Relaxed structures from a DFT study of the reaction B2H6(g) → BH3* + BH3(g) (dissociative adsorption) at the two atoms of one dimer (bare Ge and bare Ge) on otherwise H-covered Ge(001)-2×1, strained by −3.0% in its plane

They can include metastable forms and reference structures, such as a clean host or a free molecule. Learned potentials proposed many of the starting structures, and made any amorphous part.

A slab (BGe112H49), relaxed in r2SCAN+rVV10 with the first 64 atoms held:
162
Lattice="15.5209 0 0 0 15.5209 0 0 0 27.5" pbc="T T F"
H 1.94 0.792 6
H 5.82 0.792 6
H 9.701 0.792 6
H 13.581 0.792 6
H 1.94 3.088 6
H 5.82 3.088 6
H 9.701 3.088 6
H 13.581 3.088 6
H 1.94 4.672 6
H 5.82 4.672 6
H 9.701 4.672 6
H 13.581 4.672 6
H 1.94 6.968 6
H 5.82 6.968 6
H 9.701 6.968 6
H 13.581 6.968 6
H 1.94 8.552 6
H 5.82 8.552 6
H 9.701 8.552 6
H 13.581 8.552 6
H 1.94 10.849 6
H 5.82 10.849 6
H 9.701 10.849 6
H 13.581 10.849 6
H 1.94 12.433 6
H 5.82 12.433 6
H 9.701 12.433 6
H 13.581 12.433 6
H 1.94 14.729 6
H 5.82 14.729 6
H 9.701 14.729 6
H 13.581 14.729 6
Ge 1.94 1.94 7.026
Ge 5.82 1.94 7.026
Ge 9.701 1.94 7.026
Ge 13.581 1.94 7.026
Ge 1.94 5.82 7.026
Ge 5.82 5.82 7.026
Ge 9.701 5.82 7.026
Ge 13.581 5.82 7.026
Ge 1.94 9.701 7.026
Ge 5.82 9.701 7.026
Ge 9.701 9.701 7.026
Ge 13.581 9.701 7.026
Ge 1.94 13.581 7.026
Ge 5.82 13.581 7.026
Ge 9.701 13.581 7.026
Ge 13.581 13.581 7.026
Ge 0 1.94 8.47
Ge 3.88 1.94 8.47
Ge 7.76 1.94 8.47
Ge 11.641 1.94 8.47
Ge 0 5.82 8.47
Ge 3.88 5.82 8.47
Ge 7.76 5.82 8.47
Ge 11.641 5.82 8.47
Ge 0 9.701 8.47
Ge 3.88 9.701 8.47
Ge 7.76 9.701 8.47
Ge 11.641 9.701 8.47
Ge 0 13.581 8.47
Ge 3.88 13.581 8.47
Ge 7.76 13.581 8.47
Ge 11.641 13.581 8.47
Ge 3.912 0 9.91
Ge 7.734 0 9.909
Ge 11.674 0 9.909
Ge 15.496 0 9.907
Ge 3.902 3.879 9.905
Ge 7.732 3.882 9.91
Ge 11.669 3.884 9.914
Ge 15.489 3.88 9.908
Ge 3.904 7.76 9.906
Ge 7.733 7.76 9.905
Ge 11.681 7.76 9.912
Ge 15.49 7.761 9.907
Ge 3.902 11.642 9.906
Ge 7.731 11.64 9.909
Ge 11.669 11.637 9.914
Ge 15.489 11.641 9.907
Ge 1.942 0 11.279
Ge 9.704 0 11.276
Ge 1.936 3.88 11.278
Ge 9.696 3.88 11.289
Ge 1.937 7.761 11.279
Ge 9.702 7.761 11.273
Ge 1.936 11.641 11.278
Ge 9.695 11.643 11.286
Ge 5.824 -0.001 11.428
Ge 13.587 0 11.423
Ge 5.815 3.868 11.415
Ge 13.583 3.882 11.429
Ge 5.821 7.761 11.412
Ge 13.59 7.76 11.435
Ge 13.584 11.638 11.428
Ge 5.816 11.652 11.415
Ge 1.941 1.94 12.681
Ge 9.707 1.936 12.684
Ge 1.936 5.82 12.679
Ge 9.742 5.838 12.697
Ge 1.935 9.701 12.679
Ge 9.739 9.687 12.692
Ge 1.941 13.581 12.68
Ge 9.706 13.585 12.684
Ge 5.822 1.939 12.914
Ge 13.586 1.939 12.909
Ge 5.799 5.815 12.882
Ge 13.581 5.817 12.92
Ge 5.801 9.705 12.884
Ge 13.582 9.702 12.918
Ge 5.823 13.581 12.914
Ge 13.586 13.582 12.908
Ge 3.786 1.94 14.248
Ge 7.861 1.938 14.249
Ge 11.554 1.944 14.248
Ge 3.782 5.817 14.241
Ge 7.815 5.77 14.243
Ge 3.782 9.704 14.241
Ge 7.818 9.746 14.243
Ge 0.099 13.579 14.25
Ge 3.786 13.581 14.248
Ge 11.554 13.574 14.248
Ge 0.099 1.942 14.25
Ge 0.1 5.825 14.254
Ge 11.571 5.882 14.294
Ge 11.568 9.64 14.286
Ge 0.099 9.695 14.255
Ge 7.862 13.579 14.251
Ge 8.749 7.756 15.193
Ge 3.195 7.761 15.545
Ge 10.989 11.62 15.549
Ge 0.701 0 15.554
Ge 3.182 0 15.554
Ge 8.47 -0.002 15.558
Ge 0.702 3.883 15.557
Ge 3.183 3.88 15.553
Ge 8.507 3.864 15.563
Ge 10.986 3.899 15.552
Ge 0.711 7.76 15.568
Ge 0.701 11.638 15.557
Ge 3.182 11.641 15.553
Ge 8.51 11.652 15.563
Ge 10.951 15.519 15.554
Ge 11.181 7.765 15.815
H 0.123 -0.001 16.977
H 3.765 0.001 16.975
H 7.888 0 16.98
H 11.527 -0.001 16.978
H 0.124 3.88 16.979
H 3.774 3.887 16.971
H 7.889 3.892 16.967
H 11.532 3.861 16.983
H 0.145 7.76 16.991
H 3.813 7.761 16.951
H 0.125 11.641 16.979
H 3.772 11.635 16.971
H 7.898 11.622 16.97
H 11.539 11.654 16.979
H 13.054 7.964 17.569
B 11.867 7.835 17.784
H 11.325 8.812 18.243
H 11.541 6.774 18.256

A slab (BGe112H49), relaxed in r2SCAN+rVV10 with the first 64 atoms held:
162
Lattice="15.5209 0 0 0 15.5209 0 0 0 27.5" pbc="T T F"
H 1.94 0.792 6
H 5.82 0.792 6
H 9.701 0.792 6
H 13.581 0.792 6
H 1.94 3.088 6
H 5.82 3.088 6
H 9.701 3.088 6
H 13.581 3.088 6
H 1.94 4.672 6
H 5.82 4.672 6
H 9.701 4.672 6
H 13.581 4.672 6
H 1.94 6.968 6
H 5.82 6.968 6
H 9.701 6.968 6
H 13.581 6.968 6
H 1.94 8.552 6
H 5.82 8.552 6
H 9.701 8.552 6
H 13.581 8.552 6
H 1.94 10.849 6
H 5.82 10.849 6
H 9.701 10.849 6
H 13.581 10.849 6
H 1.94 12.433 6
H 5.82 12.433 6
H 9.701 12.433 6
H 13.581 12.433 6
H 1.94 14.729 6
H 5.82 14.729 6
H 9.701 14.729 6
H 13.581 14.729 6
Ge 1.94 1.94 7.026
Ge 5.82 1.94 7.026
Ge 9.701 1.94 7.026
Ge 13.581 1.94 7.026
Ge 1.94 5.82 7.026
Ge 5.82 5.82 7.026
Ge 9.701 5.82 7.026
Ge 13.581 5.82 7.026
Ge 1.94 9.701 7.026
Ge 5.82 9.701 7.026
Ge 9.701 9.701 7.026
Ge 13.581 9.701 7.026
Ge 1.94 13.581 7.026
Ge 5.82 13.581 7.026
Ge 9.701 13.581 7.026
Ge 13.581 13.581 7.026
Ge 0 1.94 8.47
Ge 3.88 1.94 8.47
Ge 7.76 1.94 8.47
Ge 11.641 1.94 8.47
Ge 0 5.82 8.47
Ge 3.88 5.82 8.47
Ge 7.76 5.82 8.47
Ge 11.641 5.82 8.47
Ge 0 9.701 8.47
Ge 3.88 9.701 8.47
Ge 7.76 9.701 8.47
Ge 11.641 9.701 8.47
Ge 0 13.581 8.47
Ge 3.88 13.581 8.47
Ge 7.76 13.581 8.47
Ge 11.641 13.581 8.47
Ge 3.912 0 9.91
Ge 7.733 0 9.91
Ge 11.675 0 9.909
Ge 15.496 0 9.907
Ge 3.902 3.879 9.906
Ge 7.73 3.881 9.909
Ge 11.669 3.883 9.913
Ge 15.49 3.88 9.907
Ge 3.904 7.76 9.906
Ge 7.732 7.761 9.905
Ge 11.682 7.76 9.91
Ge 15.492 7.761 9.908
Ge 3.903 11.642 9.906
Ge 7.731 11.639 9.91
Ge 11.67 11.637 9.914
Ge 15.49 11.642 9.907
Ge 1.942 0 11.279
Ge 9.705 0 11.275
Ge 1.937 3.881 11.279
Ge 9.694 3.875 11.285
Ge 1.938 7.76 11.28
Ge 9.703 7.76 11.269
Ge 1.937 11.641 11.279
Ge 9.696 11.643 11.287
Ge 5.824 0 11.428
Ge 13.587 0 11.424
Ge 5.815 3.87 11.417
Ge 13.584 3.882 11.427
Ge 5.82 7.76 11.414
Ge 13.591 7.761 11.434
Ge 13.585 11.639 11.427
Ge 5.815 11.652 11.417
Ge 1.941 1.94 12.68
Ge 9.706 1.935 12.684
Ge 1.937 5.82 12.682
Ge 9.74 5.834 12.687
Ge 1.939 9.701 12.681
Ge 9.747 9.683 12.693
Ge 1.941 13.581 12.68
Ge 9.707 13.585 12.684
Ge 5.822 1.94 12.915
Ge 13.586 1.939 12.906
Ge 5.798 5.818 12.889
Ge 13.582 5.817 12.914
Ge 5.799 9.705 12.887
Ge 13.585 9.706 12.912
Ge 5.822 13.582 12.915
Ge 13.586 13.582 12.906
Ge 0.097 1.943 14.249
Ge 3.784 1.941 14.249
Ge 11.554 1.946 14.248
Ge 3.78 5.819 14.25
Ge 7.823 5.775 14.239
Ge 0.098 9.699 14.25
Ge 7.822 9.748 14.239
Ge 0.098 13.58 14.248
Ge 3.785 13.582 14.249
Ge 11.555 13.578 14.247
Ge 7.862 1.941 14.251
Ge 0.095 5.824 14.252
Ge 11.569 5.88 14.281
Ge 11.577 9.642 14.288
Ge 3.782 9.702 14.25
Ge 7.862 13.582 14.251
Ge 8.756 7.763 15.191
Ge 10.989 3.902 15.548
Ge 10.99 11.622 15.547
Ge 0.699 0.001 15.553
Ge 3.18 0.001 15.555
Ge 8.471 0.001 15.559
Ge 10.954 0.002 15.551
Ge 0.697 3.884 15.557
Ge 3.178 3.879 15.556
Ge 8.511 3.868 15.561
Ge 0.697 7.762 15.562
Ge 3.177 7.761 15.554
Ge 0.698 11.639 15.555
Ge 3.179 11.644 15.556
Ge 8.511 11.655 15.559
Ge 11.191 7.758 15.808
H 0.121 0 16.975
H 3.763 0.001 16.976
H 7.89 0 16.981
H 11.531 0.001 16.974
H 0.12 3.879 16.979
H 3.765 3.882 16.975
H 7.896 3.899 16.966
H 11.54 3.872 16.978
H 0.133 7.764 16.985
H 3.754 7.76 16.977
H 0.122 11.641 16.978
H 3.764 11.642 16.976
H 7.899 11.621 16.966
H 11.536 11.657 16.979
H 13.058 7.545 17.562
B 11.873 7.692 17.778
H 11.319 6.726 18.244
H 11.564 8.761 18.243

A slab (BGe112H49), relaxed in r2SCAN+rVV10 with the first 64 atoms held:
162
Lattice="15.5209 0 0 0 15.5209 0 0 0 27.5" pbc="T T F"
H 1.94 0.792 6
H 5.82 0.792 6
H 9.701 0.792 6
H 13.581 0.792 6
H 1.94 3.088 6
H 5.82 3.088 6
H 9.701 3.088 6
H 13.581 3.088 6
H 1.94 4.672 6
H 5.82 4.672 6
H 9.701 4.672 6
H 13.581 4.672 6
H 1.94 6.968 6
H 5.82 6.968 6
H 9.701 6.968 6
H 13.581 6.968 6
H 1.94 8.552 6
H 5.82 8.552 6
H 9.701 8.552 6
H 13.581 8.552 6
H 1.94 10.849 6
H 5.82 10.849 6
H 9.701 10.849 6
H 13.581 10.849 6
H 1.94 12.433 6
H 5.82 12.433 6
H 9.701 12.433 6
H 13.581 12.433 6
H 1.94 14.729 6
H 5.82 14.729 6
H 9.701 14.729 6
H 13.581 14.729 6
Ge 1.94 1.94 7.026
Ge 5.82 1.94 7.026
Ge 9.701 1.94 7.026
Ge 13.581 1.94 7.026
Ge 1.94 5.82 7.026
Ge 5.82 5.82 7.026
Ge 9.701 5.82 7.026
Ge 13.581 5.82 7.026
Ge 1.94 9.701 7.026
Ge 5.82 9.701 7.026
Ge 9.701 9.701 7.026
Ge 13.581 9.701 7.026
Ge 1.94 13.581 7.026
Ge 5.82 13.581 7.026
Ge 9.701 13.581 7.026
Ge 13.581 13.581 7.026
Ge 0 1.94 8.47
Ge 3.88 1.94 8.47
Ge 7.76 1.94 8.47
Ge 11.641 1.94 8.47
Ge 0 5.82 8.47
Ge 3.88 5.82 8.47
Ge 7.76 5.82 8.47
Ge 11.641 5.82 8.47
Ge 0 9.701 8.47
Ge 3.88 9.701 8.47
Ge 7.76 9.701 8.47
Ge 11.641 9.701 8.47
Ge 0 13.581 8.47
Ge 3.88 13.581 8.47
Ge 7.76 13.581 8.47
Ge 11.641 13.581 8.47
Ge 3.908 0 9.908
Ge 7.732 0 9.909
Ge 11.667 0 9.91
Ge 15.491 0 9.91
Ge 3.911 3.881 9.91
Ge 7.723 3.878 9.901
Ge 11.675 3.878 9.903
Ge 15.495 3.88 9.908
Ge 3.915 7.76 9.912
Ge 7.736 7.761 9.917
Ge 11.661 7.76 9.912
Ge 15.492 7.761 9.912
Ge 3.911 11.64 9.91
Ge 7.723 11.644 9.901
Ge 11.675 11.643 9.903
Ge 15.495 11.641 9.908
Ge 1.939 0 11.279
Ge 9.699 0 11.283
Ge 1.942 3.881 11.28
Ge 9.698 3.867 11.252
Ge 1.943 7.76 11.28
Ge 9.702 7.76 11.301
Ge 1.941 11.64 11.28
Ge 9.697 11.654 11.252
Ge 5.819 0 11.423
Ge 13.578 0 11.426
Ge 5.821 3.885 11.428
Ge 13.583 3.878 11.424
Ge 5.824 7.761 11.435
Ge 13.573 7.76 11.426
Ge 5.821 11.636 11.428
Ge 13.583 11.643 11.424
Ge 1.94 1.94 12.68
Ge 9.698 1.945 12.676
Ge 1.944 5.821 12.682
Ge 9.69 5.787 12.669
Ge 1.944 9.7 12.682
Ge 9.69 9.734 12.668
Ge 1.94 13.581 12.68
Ge 9.698 13.577 12.676
Ge 5.818 1.94 12.906
Ge 13.581 1.941 12.912
Ge 5.835 5.819 12.924
Ge 13.589 5.819 12.91
Ge 5.835 9.702 12.924
Ge 13.589 9.701 12.91
Ge 5.818 13.581 12.905
Ge 13.581 13.58 12.912
Ge 0.096 1.94 14.249
Ge 3.785 1.94 14.247
Ge 7.853 1.943 14.243
Ge 11.541 1.94 14.246
Ge 11.543 5.743 14.241
Ge 3.79 5.821 14.25
Ge 3.79 9.7 14.249
Ge 11.542 9.778 14.241
Ge 0.096 13.581 14.249
Ge 3.785 13.58 14.247
Ge 7.852 13.578 14.243
Ge 11.541 13.581 14.246
Ge 0.1 5.821 14.253
Ge 7.873 5.832 14.269
Ge 0.1 9.7 14.253
Ge 7.874 9.689 14.269
Ge 10.718 7.76 15.256
Ge 8.454 0 15.545
Ge 10.935 0 15.548
Ge 0.7 0 15.554
Ge 3.182 0 15.553
Ge 10.914 3.847 15.59
Ge 0.702 3.878 15.556
Ge 3.183 3.88 15.554
Ge 8.438 3.875 15.569
Ge 0.704 7.76 15.559
Ge 3.185 7.76 15.557
Ge 0.702 11.643 15.556
Ge 3.183 11.64 15.554
Ge 8.437 11.646 15.568
Ge 10.913 11.674 15.59
Ge 8.247 7.76 15.694
H 10.977 7.762 16.939
H 0.12 0 16.977
H 3.761 0.001 16.975
H 7.876 -0.001 16.968
H 11.516 0 16.969
H 0.121 3.878 16.978
H 3.762 3.877 16.977
H 7.862 3.857 16.992
H 11.519 3.862 17
H 0.12 7.76 16.979
H 3.763 7.761 16.98
H 0.121 11.642 16.978
H 3.762 11.645 16.977
H 7.862 11.663 16.991
H 11.519 11.66 17
B 9.645 7.761 17.309
H 9.603 6.713 17.885
H 9.602 8.808 17.885

A slab (BGe112H49), relaxed in r2SCAN+rVV10 with the first 64 atoms held:
162
Lattice="15.5209 0 0 0 15.5209 0 0 0 27.5" pbc="T T F"
H 1.94 0.792 6
H 5.82 0.792 6
H 9.701 0.792 6
H 13.581 0.792 6
H 1.94 3.088 6
H 5.82 3.088 6
H 9.701 3.088 6
H 13.581 3.088 6
H 1.94 4.672 6
H 5.82 4.672 6
H 9.701 4.672 6
H 13.581 4.672 6
H 1.94 6.968 6
H 5.82 6.968 6
H 9.701 6.968 6
H 13.581 6.968 6
H 1.94 8.552 6
H 5.82 8.552 6
H 9.701 8.552 6
H 13.581 8.552 6
H 1.94 10.849 6
H 5.82 10.849 6
H 9.701 10.849 6
H 13.581 10.849 6
H 1.94 12.433 6
H 5.82 12.433 6
H 9.701 12.433 6
H 13.581 12.433 6
H 1.94 14.729 6
H 5.82 14.729 6
H 9.701 14.729 6
H 13.581 14.729 6
Ge 1.94 1.94 7.026
Ge 5.82 1.94 7.026
Ge 9.701 1.94 7.026
Ge 13.581 1.94 7.026
Ge 1.94 5.82 7.026
Ge 5.82 5.82 7.026
Ge 9.701 5.82 7.026
Ge 13.581 5.82 7.026
Ge 1.94 9.701 7.026
Ge 5.82 9.701 7.026
Ge 9.701 9.701 7.026
Ge 13.581 9.701 7.026
Ge 1.94 13.581 7.026
Ge 5.82 13.581 7.026
Ge 9.701 13.581 7.026
Ge 13.581 13.581 7.026
Ge 0 1.94 8.47
Ge 3.88 1.94 8.47
Ge 7.76 1.94 8.47
Ge 11.641 1.94 8.47
Ge 0 5.82 8.47
Ge 3.88 5.82 8.47
Ge 7.76 5.82 8.47
Ge 11.641 5.82 8.47
Ge 0 9.701 8.47
Ge 3.88 9.701 8.47
Ge 7.76 9.701 8.47
Ge 11.641 9.701 8.47
Ge 0 13.581 8.47
Ge 3.88 13.581 8.47
Ge 7.76 13.581 8.47
Ge 11.641 13.581 8.47
Ge 3.911 0 9.91
Ge 7.735 0 9.91
Ge 11.669 0 9.909
Ge 15.493 0 9.908
Ge 3.906 3.88 9.908
Ge 7.726 3.878 9.903
Ge 11.678 3.877 9.901
Ge 15.491 3.881 9.91
Ge 3.909 7.76 9.912
Ge 7.74 7.761 9.912
Ge 11.665 7.76 9.917
Ge 15.486 7.761 9.912
Ge 3.906 11.641 9.908
Ge 7.726 11.643 9.903
Ge 11.678 11.643 9.901
Ge 15.491 11.64 9.91
Ge 1.941 0 11.279
Ge 9.702 0 11.283
Ge 1.939 3.881 11.28
Ge 9.704 3.867 11.251
Ge 1.937 7.761 11.28
Ge 9.699 7.761 11.301
Ge 1.939 11.64 11.28
Ge 9.703 11.654 11.252
Ge 5.823 0 11.426
Ge 13.582 0 11.423
Ge 5.819 3.878 11.424
Ge 13.58 3.885 11.428
Ge 5.828 7.761 11.426
Ge 13.577 7.76 11.435
Ge 5.818 11.643 11.424
Ge 13.58 11.636 11.429
Ge 1.941 1.94 12.68
Ge 9.704 1.944 12.676
Ge 1.936 5.821 12.682
Ge 9.711 5.787 12.668
Ge 1.936 9.7 12.682
Ge 9.711 9.734 12.669
Ge 1.94 13.581 12.68
Ge 9.704 13.576 12.676
Ge 5.821 1.941 12.912
Ge 13.583 1.94 12.905
Ge 5.812 5.82 12.911
Ge 13.566 5.819 12.924
Ge 5.812 9.702 12.91
Ge 13.566 9.702 12.924
Ge 5.821 13.58 12.912
Ge 13.583 13.581 12.906
Ge 0.095 1.941 14.247
Ge 3.784 1.94 14.249
Ge 7.86 1.94 14.245
Ge 11.549 1.943 14.243
Ge 7.859 5.743 14.241
Ge 0.09 5.821 14.249
Ge 0.09 9.7 14.25
Ge 7.859 9.778 14.242
Ge 0.095 13.581 14.247
Ge 3.784 13.581 14.249
Ge 7.86 13.581 14.246
Ge 11.549 13.578 14.243
Ge 3.78 5.821 14.253
Ge 11.527 5.832 14.269
Ge 3.78 9.7 14.253
Ge 11.528 9.689 14.269
Ge 8.682 7.76 15.257
Ge 8.467 0 15.547
Ge 10.947 0 15.545
Ge 0.699 0 15.552
Ge 3.18 0 15.554
Ge 8.488 3.847 15.59
Ge 0.697 3.881 15.554
Ge 3.178 3.878 15.556
Ge 10.964 3.875 15.568
Ge 0.695 7.761 15.557
Ge 3.176 7.76 15.559
Ge 0.697 11.64 15.554
Ge 3.178 11.642 15.556
Ge 10.964 11.646 15.569
Ge 8.488 11.674 15.59
Ge 11.154 7.761 15.694
H 8.424 7.759 16.938
H 0.119 0 16.975
H 3.76 0.001 16.977
H 7.885 0 16.969
H 11.526 0.001 16.968
H 0.118 3.876 16.977
H 3.759 3.88 16.978
H 7.882 3.861 17
H 11.54 3.858 16.991
H 0.118 7.76 16.98
H 3.759 7.761 16.98
H 0.118 11.644 16.977
H 3.759 11.643 16.978
H 7.882 11.659 17
H 11.54 11.664 16.992
B 9.758 7.761 17.308
H 9.8 6.714 17.884
H 9.798 8.808 17.883

A slab (BGe112H49), relaxed in r2SCAN+rVV10 with the first 64 atoms held:
162
Lattice="15.5209 0 0 0 15.5209 0 0 0 27.5" pbc="T T F"
H 1.94 0.792 6
H 5.82 0.792 6
H 9.701 0.792 6
H 13.581 0.792 6
H 1.94 3.088 6
H 5.82 3.088 6
H 9.701 3.088 6
H 13.581 3.088 6
H 1.94 4.672 6
H 5.82 4.672 6
H 9.701 4.672 6
H 13.581 4.672 6
H 1.94 6.968 6
H 5.82 6.968 6
H 9.701 6.968 6
H 13.581 6.968 6
H 1.94 8.552 6
H 5.82 8.552 6
H 9.701 8.552 6
H 13.581 8.552 6
H 1.94 10.849 6
H 5.82 10.849 6
H 9.701 10.849 6
H 13.581 10.849 6
H 1.94 12.433 6
H 5.82 12.433 6
H 9.701 12.433 6
H 13.581 12.433 6
H 1.94 14.729 6
H 5.82 14.729 6
H 9.701 14.729 6
H 13.581 14.729 6
Ge 1.94 1.94 7.026
Ge 5.82 1.94 7.026
Ge 9.701 1.94 7.026
Ge 13.581 1.94 7.026
Ge 1.94 5.82 7.026
Ge 5.82 5.82 7.026
Ge 9.701 5.82 7.026
Ge 13.581 5.82 7.026
Ge 1.94 9.701 7.026
Ge 5.82 9.701 7.026
Ge 9.701 9.701 7.026
Ge 13.581 9.701 7.026
Ge 1.94 13.581 7.026
Ge 5.82 13.581 7.026
Ge 9.701 13.581 7.026
Ge 13.581 13.581 7.026
Ge 0 1.94 8.47
Ge 3.88 1.94 8.47
Ge 7.76 1.94 8.47
Ge 11.641 1.94 8.47
Ge 0 5.82 8.47
Ge 3.88 5.82 8.47
Ge 7.76 5.82 8.47
Ge 11.641 5.82 8.47
Ge 0 9.701 8.47
Ge 3.88 9.701 8.47
Ge 7.76 9.701 8.47
Ge 11.641 9.701 8.47
Ge 0 13.581 8.47
Ge 3.88 13.581 8.47
Ge 7.76 13.581 8.47
Ge 11.641 13.581 8.47
Ge 7.735 0 9.907
Ge 15.499 -0.001 9.906
Ge 3.9 3.881 9.909
Ge 7.729 3.885 9.915
Ge 11.645 3.892 9.928
Ge 15.478 3.882 9.911
Ge 3.899 7.757 9.906
Ge 7.732 7.758 9.906
Ge 11.672 7.751 9.916
Ge 15.485 7.759 9.908
Ge 3.909 11.641 9.904
Ge 7.739 11.64 9.908
Ge 11.691 11.646 9.896
Ge 15.497 11.64 9.908
Ge 3.911 15.519 9.907
Ge 11.682 15.518 9.901
Ge 1.944 -0.001 11.279
Ge 9.713 0.002 11.261
Ge 1.93 3.879 11.278
Ge 9.671 3.924 11.33
Ge 1.934 7.76 11.278
Ge 9.693 7.768 11.286
Ge 1.945 11.639 11.278
Ge 9.726 11.669 11.252
Ge 5.814 3.874 11.424
Ge 13.567 3.887 11.433
Ge 5.816 7.749 11.411
Ge 13.585 7.755 11.435
Ge 5.821 11.642 11.415
Ge 13.589 11.634 11.425
Ge 5.822 15.511 11.42
Ge 13.591 15.517 11.419
Ge 9.78 9.732 12.637
Ge 1.944 1.94 12.68
Ge 9.724 1.934 12.66
Ge 1.93 5.819 12.679
Ge 1.945 9.7 12.681
Ge 1.945 13.579 12.679
Ge 9.713 13.59 12.674
Ge 9.72 5.88 12.781
Ge 5.816 1.928 12.901
Ge 13.589 1.934 12.9
Ge 5.796 5.818 12.908
Ge 13.549 5.819 12.932
Ge 5.796 9.689 12.88
Ge 13.568 9.7 12.912
Ge 5.827 13.572 12.911
Ge 13.587 13.579 12.901
Ge 7.881 9.723 14.12
Ge 0.098 1.939 14.246
Ge 7.871 1.875 14.198
Ge 11.56 1.936 14.239
Ge 0.083 5.819 14.244
Ge 0.091 9.701 14.235
Ge 7.868 13.541 14.243
Ge 0.098 13.578 14.245
Ge 3.79 13.579 14.246
Ge 11.556 13.568 14.242
Ge 3.788 1.939 14.25
Ge 3.769 5.822 14.254
Ge 11.563 9.58 14.286
Ge 3.785 9.696 14.257
Ge 7.77 5.73 14.363
Ge 11.559 5.942 14.355
Ge 8.816 7.84 15.308
Ge 10.994 3.894 15.535
Ge 0.683 7.763 15.547
Ge 0.7 11.636 15.549
Ge 8.51 11.593 15.528
Ge 10.991 11.593 15.513
Ge 8.475 15.483 15.543
Ge 10.955 15.511 15.546
Ge 8.515 3.746 15.559
Ge 0.696 3.881 15.551
Ge 3.178 3.877 15.557
Ge 3.162 7.76 15.561
Ge 3.182 11.642 15.554
Ge 0.702 15.519 15.551
Ge 3.183 15.518 15.553
Ge 11.244 7.791 16.003
H 6.14 6.633 16.293
B 7.328 6.666 16.433
H 7.587 7.903 16.632
H 7.889 11.545 16.933
H 7.882 0 16.96
H 7.914 3.655 16.965
H 11.518 3.831 16.979
H 0.118 3.874 16.975
H 3.761 3.882 16.978
H 0.102 7.768 16.968
H 3.735 7.757 16.985
H 0.121 11.636 16.972
H 3.763 11.642 16.976
H 11.524 11.634 16.955
H 0.124 15.518 16.974
H 3.764 15.519 16.975
H 11.527 15.518 16.972
H 7.881 5.997 17.246
